Relaxed point defects in MgAcTe (I4/mmm)

Each is one defect in a periodic cell, named by the atoms that it adds and removes. Nearby atoms may have rearranged, and its site needn't be the most stable one. Unless it was free, the lattice is the bulk crystal's, which may come from another functional.

One Te vacancy (Ac16Mg16Te15), relaxed in r2SCAN+rVV10:
47
Lattice="-9.4542 0 0 0 -9.4542 0 14.1813 14.1813 17.9111" pbc="T T T"
Mg -4.729 -7.111 0.195
Mg -0.002 -7.128 0.245
Mg -7.1 -4.726 0.183
Mg -2.357 -4.726 0.183
Mg -4.729 -2.341 0.195
Mg -0.002 -2.324 0.245
Mg -7.135 0.001 0.247
Mg -2.323 0.001 0.247
Te -7.087 -7.088 2.744
Te -2.371 -7.088 2.744
Te -7.087 -2.364 2.744
Te -2.371 -2.364 2.744
Ac -4.729 -4.726 2.925
Ac -0.002 -4.726 2.977
Ac -4.729 0.001 2.999
Ac -0.002 0.001 3.175
Ac -2.285 -2.275 6.094
Ac 2.281 -2.275 6.094
Ac -2.285 2.277 6.094
Ac 2.281 2.277 6.094
Te 4.725 4.728 6.23
Te 4.725 0.001 6.311
Te -0.002 4.728 6.282
Mg 4.725 -1.801 8.839
Mg -1.576 0.001 8.796
Mg 1.572 0.001 8.796
Mg 4.725 1.802 8.839
Mg 2.981 4.728 8.823
Mg 6.469 4.728 8.823
Mg -0.002 3.009 8.853
Mg -0.002 6.447 8.853
Ac 2.371 2.384 11.507
Ac 7.08 2.384 11.507
Ac 2.371 7.072 11.507
Ac 7.08 7.072 11.507
Te -0.002 0.001 11.848
Te 4.725 4.728 12.041
Te 9.452 4.728 12.034
Te 4.725 9.455 11.972
Te 2.359 2.36 14.874
Te 7.092 2.36 14.874
Te 2.359 7.096 14.874
Te 7.092 7.096 14.874
Ac 9.452 9.455 15.348
Ac 4.725 4.728 15.396
Ac 9.452 4.728 15.403
Ac 4.725 9.455 15.388
